Relaxed structures from a DFT study of Ge on Al's site in AlAs (F-43m)

They can include metastable forms and reference structures, such as a clean host or a free molecule. Learned potentials proposed many of the starting structures, and made any amorphous part.

A periodic cell (Al127As128Ge, net moment 1 μB), relaxed in DD-r2SCAN (12.1% exact exchange):
256
Lattice="-11.3351 11.3351 11.3351 11.3351 -11.3351 11.3351 11.3351 11.3351 -11.3351" pbc="T T T"
Al 11.33 8.487 -8.487
Al 8.487 11.33 -8.487
As 7.084 7.084 -7.084
As 12.752 7.076 -7.076
As 9.917 9.918 -7.082
As 7.075 12.753 -7.076
Al 5.667 5.667 -5.667
Al 11.334 5.661 -5.661
Al 8.499 8.5 -5.665
Al 5.661 11.335 -5.661
As 7.085 4.251 -4.251
As 4.25 7.085 -4.251
As 12.751 4.247 -4.246
As 9.917 7.084 -4.25
As 7.083 9.918 -4.25
As 4.246 12.752 -4.246
Al 5.668 2.834 -2.834
Al 11.334 2.831 -2.831
Al 17 2.835 -2.835
Al 2.834 5.669 -2.834
Al 8.501 5.668 -2.833
Al 14.168 5.667 -2.833
Al 5.667 8.502 -2.833
Al 11.334 8.501 -2.834
Al 2.831 11.335 -2.831
Al 8.501 11.335 -2.834
Al 5.667 14.168 -2.833
Al 2.834 17 -2.835
As 1.462 1.463 -1.462
As 7.084 1.417 -1.417
As 12.752 1.416 -1.415
As 18.417 1.418 -1.417
As 4.259 4.259 -1.417
As 9.917 4.25 -1.416
As 15.584 4.251 -1.417
As 1.416 7.084 -1.417
As 7.088 7.088 -1.417
As 12.751 7.085 -1.417
As 4.25 9.918 -1.416
As 9.919 9.919 -1.417
As 1.415 12.752 -1.415
As 7.084 12.752 -1.417
As 4.251 15.585 -1.417
As 1.417 18.417 -1.417
Ge -0.001 0 0
Al 5.669 0 0
Al 11.334 0 0
Al 17 0 0
Al 2.847 2.848 0.005
Al 8.501 2.834 0
Al 14.168 2.834 0
Al -0.001 5.669 0
Al 5.673 5.674 0.001
Al 11.334 5.668 0
Al 2.833 8.501 0
Al 8.503 8.504 0.001
Al -0.001 11.335 0
Al 5.667 11.335 0
Al 2.833 14.169 0
Al -0.001 17.001 0
As 7.084 -1.417 1.417
As 12.752 -1.416 1.416
As 18.417 -1.418 1.418
As 4.252 1.418 1.418
As 9.917 1.416 1.416
As 15.585 1.417 1.417
As 1.417 4.253 1.418
As 7.085 4.251 1.417
As 12.751 4.25 1.417
As -1.418 7.084 1.417
As 4.251 7.085 1.417
As 9.918 7.085 1.417
As 1.415 9.918 1.416
As 7.084 9.919 1.417
As -1.416 12.752 1.416
As 4.25 12.752 1.417
As 1.416 15.586 1.417
As -1.418 18.417 1.418
As 1.462 -1.463 1.463
As -1.463 1.463 1.463
Al 5.668 -2.834 2.835
Al 11.334 -2.831 2.832
Al 17 -2.835 2.835
Al 2.847 0.005 2.848
Al 8.501 0 2.834
Al 14.168 0 2.834
Al 0.004 2.848 2.848
Al 5.669 2.835 2.835
Al 11.335 2.831 2.832
Al 17.001 2.834 2.835
Al -2.835 5.669 2.835
Al 2.834 5.67 2.835
Al 8.501 5.667 2.834
Al 14.168 5.668 2.833
Al 0 8.501 2.834
Al 5.667 8.502 2.834
Al 11.335 8.501 2.834
Al -2.832 11.335 2.832
Al 2.831 11.335 2.832
Al 8.501 11.335 2.834
Al -0.001 14.169 2.834
Al 5.667 14.169 2.833
Al -2.836 17 2.835
Al 2.834 17.001 2.835
As 12.751 -4.247 4.247
As 9.917 4.247 4.247
As 4.246 9.918 4.247
As -4.247 12.752 4.247
As 7.085 -4.251 4.251
As 4.259 -1.418 4.26
As 9.917 -1.416 4.251
As 15.584 -1.417 4.252
As 1.417 1.418 4.253
As 7.085 1.417 4.252
As 12.752 1.416 4.251
As -1.418 4.259 4.26
As 4.25 4.251 4.251
As 15.584 4.251 4.251
As -4.252 7.085 4.251
As 1.416 7.085 4.252
As 7.083 7.084 4.25
As 12.751 7.084 4.25
As -1.417 9.918 4.251
As 9.917 9.918 4.251
As 1.416 12.752 4.251
As 7.083 12.752 4.25
As -1.418 15.585 4.252
As 4.25 15.585 4.251
Al 5.667 -5.667 5.668
Al 11.334 -5.661 5.662
Al 2.834 -2.834 5.669
Al 8.501 -2.833 5.668
Al 14.168 -2.833 5.668
Al -0.001 0 5.67
Al 5.673 0 5.674
Al 11.334 0 5.668
Al -2.835 2.834 5.669
Al 2.834 2.835 5.67
Al 8.501 2.833 5.668
Al 14.168 2.833 5.668
Al -5.668 5.667 5.668
Al 0 5.674 5.674
Al 5.667 5.668 5.668
Al 11.335 5.661 5.661
Al -2.834 8.502 5.668
Al 2.833 8.502 5.668
Al 8.5 8.501 5.667
Al -5.662 11.335 5.662
Al -0.001 11.335 5.668
Al 5.661 11.335 5.661
Al -2.834 14.168 5.668
Al 2.832 14.169 5.668
As 7.084 -7.084 7.085
As 12.752 -7.076 7.076
As 4.25 -4.251 7.086
As 9.917 -4.25 7.084
As 1.417 -1.417 7.085
As 7.088 -1.417 7.089
As 12.751 -1.417 7.085
As -1.418 1.417 7.085
As 4.251 1.417 7.086
As 9.918 1.417 7.085
As 7.083 4.25 7.084
As 12.751 4.25 7.084
As -4.252 4.251 7.086
As 1.416 4.251 7.086
As -7.085 7.084 7.085
As -1.418 7.088 7.089
As 4.249 7.084 7.084
As 9.917 7.076 7.076
As -4.25 9.918 7.084
As 1.416 9.919 7.085
As 7.075 9.917 7.076
As -7.077 12.753 7.076
As -1.418 12.752 7.085
As 4.249 12.752 7.084
Al 11.33 -8.487 8.488
Al 8.499 -5.665 8.5
Al 5.667 -2.833 8.502
Al 11.334 -2.834 8.501
Al 2.833 0 8.502
Al 8.503 0 8.504
Al 0 2.834 8.502
Al 5.667 2.833 8.502
Al 11.335 2.834 8.501
Al -2.834 5.668 8.502
Al 2.833 5.667 8.502
Al 8.5 5.666 8.501
Al -5.666 8.5 8.5
Al 0 8.504 8.504
Al 5.666 8.501 8.501
Al 11.339 8.487 8.488
Al -8.488 11.33 8.488
Al -2.834 11.335 8.501
Al 2.833 11.335 8.501
Al 8.487 11.34 8.487
As 9.917 -7.082 9.918
As 7.083 -4.25 9.918
As 4.25 -1.416 9.918
As 9.919 -1.417 9.92
As 1.415 1.416 9.918
As 7.084 1.417 9.919
As 4.246 4.247 9.918
As -1.417 4.25 9.918
As 9.917 4.251 9.918
As -4.25 7.084 9.918
As 1.416 7.085 9.919
As 7.075 7.076 9.918
As -7.083 9.918 9.918
As -1.418 9.919 9.92
As 4.25 9.918 9.918
As 9.872 9.872 9.872
Al 8.487 -8.487 11.331
Al 5.661 -5.661 11.335
Al 2.831 -2.831 11.335
Al 8.501 -2.834 11.335
Al -0.001 0 11.335
Al 5.667 0 11.335
Al -2.832 2.831 11.335
Al 2.831 2.831 11.336
Al 8.501 2.834 11.336
Al -5.662 5.661 11.335
Al -0.001 5.668 11.335
Al 5.661 5.661 11.336
Al -8.488 8.487 11.331
Al -2.834 8.501 11.335
Al 2.833 8.501 11.336
Al 8.487 8.487 11.34
As 7.075 -7.076 12.753
As 4.246 -4.247 12.752
As 1.415 -1.416 12.753
As 7.084 -1.417 12.752
As -1.416 1.416 12.753
As 4.25 1.416 12.752
As -4.247 4.247 12.752
As 7.083 4.25 12.752
As 1.416 4.25 12.752
As -7.076 7.076 12.753
As -1.418 7.085 12.752
As 4.249 7.084 12.752
Al 5.667 -2.833 14.168
Al 2.833 0 14.169
Al -0.001 2.834 14.169
Al 5.667 2.833 14.169
Al -2.834 5.667 14.168
Al 2.832 5.668 14.169
As 4.251 -1.417 15.585
As 1.416 1.417 15.586
As -1.418 4.251 15.585
As 4.25 4.251 15.585
Al 2.834 -2.835 17.001
Al -0.001 0 17.001
Al -2.836 2.835 17.001
Al 2.834 2.834 17.002
As 1.417 -1.418 18.418
As -1.418 1.418 18.418

A periodic cell (Al127As128Ge, charge +1), relaxed in r2SCAN:
256
Lattice="-11.3575 11.3575 11.3575 11.3575 -11.3575 11.3575 11.3575 11.3575 -11.3575" pbc="T T T"
Al 11.324 8.506 -8.505
Al 8.505 11.325 -8.505
As 7.095 7.095 -7.095
As 12.778 7.106 -7.106
As 9.935 9.936 -7.085
As 7.106 12.779 -7.106
Al 5.674 5.675 -5.675
Al 11.353 5.681 -5.681
Al 8.509 8.51 -5.668
Al 5.68 11.354 -5.681
As 7.096 4.257 -4.257
As 12.776 4.263 -4.263
As 4.256 7.096 -4.257
As 9.937 7.097 -4.256
As 7.096 9.938 -4.256
As 4.262 12.777 -4.263
Al 5.681 2.836 -2.836
Al 11.356 2.842 -2.842
Al 17.025 2.848 -2.848
Al 2.836 5.682 -2.836
Al 8.516 5.676 -2.837
Al 14.194 5.681 -2.841
Al 5.675 8.517 -2.837
Al 11.355 8.517 -2.835
Al 2.841 11.357 -2.842
Al 8.517 11.356 -2.835
Al 5.681 14.194 -2.841
Al 2.847 17.026 -2.848
As 1.42 1.421 -1.42
As 7.102 1.42 -1.42
As 12.775 1.421 -1.421
As 18.442 1.422 -1.422
As 4.251 4.251 -1.421
As 9.938 4.259 -1.42
As 15.613 4.261 -1.42
As 1.419 7.103 -1.42
As 7.094 7.095 -1.419
As 12.777 7.098 -1.419
As 4.259 9.939 -1.42
As 9.936 9.937 -1.418
As 1.42 12.775 -1.421
As 7.098 12.777 -1.419
As 4.26 15.614 -1.42
As 1.421 18.443 -1.422
Ge -0.001 0 0
Al 5.692 0 0
Al 11.357 0 0
Al 17.022 0 0
Al 8.522 2.84 0.002
Al 14.192 2.84 -0.002
Al 2.852 2.852 0.033
Al -0.001 5.693 0
Al 5.676 5.677 0.004
Al 11.357 5.679 0
Al 2.84 8.523 0.002
Al 8.515 8.516 0.001
Al -0.001 11.358 0
Al 5.678 11.358 0
Al 2.84 14.193 -0.002
Al -0.001 17.022 0
As 1.42 -1.42 1.421
As 7.102 -1.42 1.42
As 12.775 -1.421 1.421
As 18.442 -1.422 1.422
As -1.421 1.42 1.421
As 4.272 1.422 1.422
As 9.939 1.421 1.421
As 15.611 1.42 1.42
As 1.421 4.272 1.422
As 7.101 4.261 1.42
As 12.776 4.259 1.42
As -1.42 7.103 1.42
As 4.26 7.101 1.42
As 9.937 7.098 1.419
As 1.42 9.94 1.421
As 7.098 9.938 1.419
As -1.422 12.775 1.421
As 4.258 12.776 1.42
As 1.419 15.612 1.42
As -1.422 18.443 1.422
Al 5.681 -2.836 2.836
Al 11.356 -2.842 2.842
Al 17.025 -2.848 2.848
Al 8.522 0.002 2.84
Al 14.192 -0.002 2.84
Al 5.689 2.848 2.848
Al 11.357 2.842 2.842
Al 17.032 2.836 2.836
Al -2.837 5.682 2.836
Al 2.847 5.69 2.848
Al 8.52 5.682 2.841
Al 14.198 5.676 2.837
Al 0.001 8.522 2.84
Al 5.681 8.521 2.841
Al 11.359 8.517 2.835
Al -2.842 11.357 2.842
Al 2.841 11.358 2.842
Al 8.516 11.359 2.835
Al -0.002 14.193 2.84
Al 5.675 14.199 2.837
Al -2.848 17.025 2.848
Al 2.836 17.033 2.836
Al 2.852 0.033 2.852
Al 0.032 2.852 2.852
As 7.096 -4.257 4.257
As 12.776 -4.263 4.263
As 4.251 -1.421 4.251
As 9.938 -1.42 4.259
As 15.613 -1.42 4.261
As 1.421 1.422 4.272
As 7.101 1.42 4.261
As 12.776 1.42 4.259
As -1.422 4.251 4.251
As 4.262 4.262 4.262
As 9.937 4.263 4.263
As 15.618 4.257 4.257
As -4.258 7.096 4.257
As 1.419 7.101 4.261
As 7.1 7.101 4.261
As 12.777 7.097 4.256
As -1.42 9.939 4.259
As 4.262 9.938 4.263
As 9.937 9.938 4.254
As -4.264 12.777 4.263
As 1.419 12.776 4.259
As 7.096 12.777 4.256
As -1.42 15.614 4.261
As 4.256 15.619 4.257
Al 5.674 -5.675 5.675
Al 11.353 -5.681 5.681
Al 2.836 -2.836 5.682
Al 8.516 -2.837 5.676
Al 14.194 -2.841 5.682
Al -0.001 0 5.693
Al 5.676 0.004 5.677
Al 11.357 0 5.679
Al -2.837 2.836 5.682
Al 2.847 2.848 5.69
Al 8.52 2.841 5.682
Al 14.198 2.837 5.676
Al -5.675 5.675 5.675
Al 0.003 5.677 5.677
Al 5.682 5.683 5.683
Al 11.36 5.681 5.681
Al -2.837 8.517 5.676
Al 2.84 8.521 5.682
Al 8.52 8.521 5.676
Al -5.682 11.354 5.681
Al -0.001 11.358 5.679
Al 5.68 11.361 5.681
Al -2.842 14.194 5.682
Al 2.836 14.198 5.676
As 7.095 -7.095 7.095
As 12.778 -7.106 7.106
As 4.256 -4.257 7.096
As 9.937 -4.256 7.097
As 1.419 -1.42 7.103
As 7.094 -1.419 7.095
As 12.777 -1.419 7.098
As -1.42 1.42 7.103
As 4.26 1.42 7.101
As 9.937 1.419 7.098
As -4.258 4.257 7.096
As 1.419 4.261 7.101
As 7.1 4.261 7.101
As 12.777 4.256 7.097
As -7.096 7.095 7.095
As -1.42 7.095 7.095
As 4.26 7.101 7.101
As 9.936 7.106 7.106
As -4.257 9.938 7.097
As 1.418 9.938 7.098
As 7.106 9.936 7.106
As -7.107 12.779 7.106
As -1.419 12.777 7.098
As 4.256 12.777 7.097
Al 11.324 -8.505 8.505
Al 8.509 -5.668 8.51
Al 5.675 -2.837 8.517
Al 11.355 -2.835 8.517
Al 2.84 0.002 8.523
Al 8.515 0.001 8.516
Al 0.001 2.84 8.523
Al 5.681 2.841 8.521
Al 11.359 2.835 8.517
Al -2.837 5.676 8.517
Al 2.84 5.682 8.521
Al 8.521 5.676 8.521
Al -5.669 8.51 8.51
Al 0 8.516 8.516
Al 5.675 8.521 8.521
Al 11.389 8.506 8.505
Al -8.506 11.325 8.505
Al -2.836 11.356 8.517
Al 2.834 11.359 8.517
Al 8.505 11.39 8.505
As 9.935 -7.085 9.936
As 7.096 -4.256 9.938
As 4.259 -1.42 9.939
As 9.936 -1.418 9.937
As 1.42 1.421 9.94
As 7.098 1.419 9.938
As -1.42 4.259 9.939
As 4.262 4.263 9.938
As 9.937 4.255 9.938
As -4.257 7.097 9.938
As 1.418 7.098 9.938
As 7.106 7.106 9.936
As -7.086 9.936 9.936
As -1.418 9.937 9.937
As 4.254 9.938 9.938
As 9.936 9.937 9.937
Al 8.505 -8.505 11.325
Al -8.506 8.506 11.325
Al 5.68 -5.681 11.354
Al 2.841 -2.842 11.357
Al 8.517 -2.835 11.356
Al -0.001 0 11.358
Al 5.678 0 11.358
Al -2.842 2.842 11.357
Al 2.841 2.842 11.358
Al 8.516 2.835 11.359
Al -5.682 5.681 11.354
Al -0.001 5.679 11.358
Al 5.68 5.681 11.361
Al -2.836 8.517 11.356
Al 2.834 8.517 11.359
Al 8.505 8.505 11.39
As 7.106 -7.106 12.779
As 4.262 -4.263 12.777
As 1.42 -1.421 12.775
As 7.098 -1.419 12.777
As -1.422 1.421 12.775
As 4.259 1.42 12.776
As -4.264 4.263 12.777
As 1.419 4.259 12.776
As 7.096 4.256 12.777
As -7.107 7.106 12.779
As -1.419 7.098 12.777
As 4.256 7.097 12.777
Al 5.681 -2.841 14.194
Al 2.84 -0.002 14.193
Al -0.002 2.84 14.193
Al 5.675 2.837 14.198
Al -2.842 5.682 14.194
Al 2.836 5.676 14.198
As 4.26 -1.42 15.614
As 1.419 1.42 15.612
As -1.42 4.261 15.614
As 4.256 4.257 15.619
Al 2.847 -2.848 17.026
Al -0.001 0 17.022
Al -2.848 2.848 17.025
Al 2.836 2.836 17.033
As 1.421 -1.422 18.443
As -1.422 1.422 18.443

A periodic cell (Al127As128Ge, net moment 1 μB), relaxed in r2SCAN:
256
Lattice="-11.3575 11.3575 11.3575 11.3575 -11.3575 11.3575 11.3575 11.3575 -11.3575" pbc="T T T"
Al 11.352 8.504 -8.504
Al 8.503 11.352 -8.504
As 7.098 7.098 -7.098
As 12.777 7.09 -7.09
As 9.937 9.937 -7.096
As 7.089 12.778 -7.09
Al 5.678 5.678 -5.678
Al 11.356 5.672 -5.672
Al 8.516 8.517 -5.676
Al 5.672 11.357 -5.672
As 7.099 4.259 -4.259
As 12.777 4.255 -4.255
As 4.259 7.099 -4.259
As 9.937 7.098 -4.258
As 7.097 9.938 -4.258
As 4.254 12.777 -4.255
Al 5.679 2.84 -2.84
Al 11.357 2.837 -2.837
Al 17.033 2.841 -2.84
Al 2.839 5.68 -2.84
Al 8.518 5.679 -2.838
Al 14.196 5.679 -2.839
Al 5.678 8.518 -2.838
Al 11.357 8.518 -2.839
Al 2.836 11.357 -2.837
Al 8.517 11.357 -2.839
Al 5.678 14.196 -2.839
Al 2.84 17.034 -2.84
As 1.465 1.466 -1.466
As 7.098 1.42 -1.42
As 12.777 1.419 -1.418
As 18.453 1.42 -1.42
As 4.267 4.267 -1.42
As 9.937 4.259 -1.419
As 15.615 4.26 -1.42
As 1.419 7.099 -1.42
As 7.102 7.102 -1.42
As 12.776 7.099 -1.42
As 4.258 9.938 -1.419
As 9.938 9.939 -1.42
As 1.418 12.778 -1.418
As 7.098 12.777 -1.42
As 4.259 15.616 -1.42
As 1.42 18.454 -1.42
Ge -0.001 0 0
Al 5.68 0 0
Al 11.357 0 0
Al 17.034 0 0
Al 8.518 2.839 0.001
Al 14.196 2.839 0
Al 2.853 2.854 0.005
Al -0.001 5.681 0
Al 5.684 5.685 0.001
Al 11.357 5.679 0
Al 2.839 8.518 0.001
Al 8.52 8.521 0.001
Al -0.001 11.358 0
Al 5.678 11.358 0
Al 2.839 14.197 0
Al -0.001 17.034 0
As 7.098 -1.42 1.42
As 12.777 -1.418 1.419
As 18.453 -1.42 1.421
As 4.261 1.42 1.421
As 9.937 1.419 1.419
As 15.616 1.42 1.42
As 1.42 4.261 1.421
As 7.099 4.26 1.42
As 12.777 4.259 1.419
As -1.421 7.098 1.42
As 4.259 7.099 1.42
As 9.938 7.099 1.42
As 1.418 9.937 1.419
As 7.098 9.938 1.42
As -1.419 12.778 1.419
As 4.258 12.777 1.419
As 1.419 15.617 1.42
As -1.421 18.454 1.421
As 1.465 -1.466 1.466
As -1.467 1.466 1.466
Al 5.679 -2.84 2.84
Al 11.357 -2.837 2.837
Al 17.033 -2.841 2.841
Al 8.518 0 2.84
Al 14.196 0 2.84
Al 5.681 2.841 2.841
Al 11.357 2.837 2.837
Al 17.034 2.84 2.84
Al -2.84 5.68 2.84
Al 2.84 5.681 2.841
Al 8.518 5.679 2.839
Al 14.196 5.679 2.839
Al 0 8.518 2.84
Al 5.678 8.519 2.839
Al 11.357 8.518 2.84
Al -2.838 11.357 2.837
Al 2.836 11.358 2.837
Al 8.517 11.358 2.84
Al -0.001 14.197 2.84
Al 5.678 14.197 2.839
Al -2.841 17.034 2.841
Al 2.839 17.035 2.84
Al 2.853 0.005 2.854
Al 0.005 2.854 2.854
As 7.099 -4.259 4.26
As 12.777 -4.255 4.255
As 4.267 -1.42 4.268
As 9.937 -1.419 4.259
As 15.615 -1.42 4.26
As 1.42 1.42 4.262
As 7.099 1.42 4.26
As 12.777 1.419 4.259
As -1.421 4.267 4.268
As 4.259 4.259 4.26
As 9.937 4.255 4.255
As 15.615 4.259 4.26
As -4.26 7.099 4.26
As 1.419 7.099 4.26
As 7.098 7.098 4.258
As 12.777 7.098 4.258
As -1.42 9.938 4.259
As 4.254 9.938 4.255
As 9.937 9.938 4.259
As -4.256 12.777 4.255
As 1.419 12.777 4.259
As 7.097 12.777 4.258
As -1.42 15.616 4.26
As 4.259 15.616 4.26
Al 5.678 -5.678 5.679
Al 11.356 -5.672 5.673
Al 2.839 -2.84 5.68
Al 8.518 -2.839 5.679
Al 14.196 -2.839 5.679
Al -0.001 0 5.681
Al 5.684 0 5.685
Al 11.357 0 5.679
Al -2.84 2.84 5.68
Al 2.84 2.841 5.681
Al 8.518 2.839 5.679
Al 14.196 2.839 5.679
Al -5.679 5.678 5.679
Al 0 5.685 5.685
Al 5.678 5.679 5.679
Al 11.357 5.672 5.673
Al -2.839 8.518 5.679
Al 2.838 8.519 5.679
Al 8.517 8.518 5.678
Al -5.673 11.357 5.673
Al -0.001 11.358 5.679
Al 5.672 11.358 5.673
Al -2.84 14.196 5.679
Al 2.838 14.197 5.679
As 7.098 -7.098 7.098
As 12.777 -7.09 7.09
As 4.259 -4.259 7.1
As 9.937 -4.258 7.098
As 1.419 -1.42 7.099
As 7.102 -1.42 7.103
As 12.776 -1.42 7.099
As -1.42 1.42 7.099
As 4.259 1.42 7.1
As 9.938 1.42 7.099
As -4.26 4.259 7.1
As 1.419 4.26 7.1
As 7.098 4.258 7.098
As 12.777 4.258 7.098
As -7.099 7.098 7.098
As -1.42 7.102 7.103
As 4.258 7.098 7.098
As 9.936 7.09 7.09
As -4.259 9.938 7.098
As 1.419 9.938 7.099
As 7.089 9.937 7.09
As -7.091 12.778 7.09
As -1.421 12.777 7.099
As 4.258 12.777 7.098
Al 11.352 -8.504 8.504
Al 8.516 -5.676 8.517
Al 5.678 -2.839 8.519
Al 11.357 -2.839 8.518
Al 2.839 0 8.518
Al 8.52 0 8.521
Al 0 2.839 8.518
Al 5.678 2.839 8.519
Al 11.357 2.839 8.518
Al -2.839 5.679 8.519
Al 2.838 5.679 8.519
Al 8.517 5.678 8.518
Al -5.677 8.517 8.517
Al 0 8.521 8.521
Al 5.677 8.518 8.518
Al 11.362 8.504 8.504
Al -8.505 11.352 8.504
Al -2.84 11.357 8.518
Al 2.839 11.358 8.518
Al 8.503 11.363 8.504
As 9.936 -7.096 9.937
As 7.097 -4.258 9.938
As 4.258 -1.419 9.938
As 9.938 -1.42 9.939
As 1.418 1.418 9.938
As 7.098 1.42 9.939
As -1.42 4.259 9.938
As 4.254 4.255 9.938
As 9.937 4.259 9.938
As -4.259 7.098 9.938
As 1.419 7.099 9.939
As 7.089 7.09 9.937
As -7.097 9.937 9.937
As -1.421 9.939 9.939
As 4.258 9.938 9.938
As 9.891 9.892 9.892
Al 8.503 -8.504 11.353
Al 5.672 -5.672 11.357
Al 2.836 -2.837 11.357
Al 8.517 -2.839 11.357
Al -0.001 0 11.358
Al 5.678 0 11.358
Al -2.838 2.837 11.357
Al 2.836 2.837 11.358
Al 8.517 2.839 11.358
Al -5.673 5.672 11.357
Al -0.001 5.679 11.358
Al 5.672 5.672 11.358
Al -8.504 8.504 11.353
Al -2.84 8.518 11.357
Al 2.839 8.518 11.358
Al 8.503 8.504 11.363
As 7.089 -7.09 12.778
As 4.254 -4.255 12.778
As 1.418 -1.419 12.778
As 7.098 -1.42 12.777
As -1.419 1.419 12.778
As 4.258 1.419 12.778
As -4.256 4.255 12.778
As 1.419 4.259 12.778
As 7.097 4.258 12.778
As -7.091 7.09 12.778
As -1.42 7.099 12.777
As 4.258 7.098 12.778
Al 5.678 -2.839 14.196
Al 2.839 0 14.197
Al -0.001 2.839 14.197
Al 5.678 2.839 14.197
Al -2.84 5.679 14.196
Al 2.838 5.679 14.197
As 4.259 -1.42 15.616
As 1.419 1.42 15.617
As -1.42 4.26 15.616
As 4.259 4.259 15.616
Al 2.84 -2.841 17.034
Al -0.001 0 17.035
Al -2.841 2.841 17.034
Al 2.839 2.84 17.035
As 1.42 -1.42 18.454
As -1.421 1.42 18.454
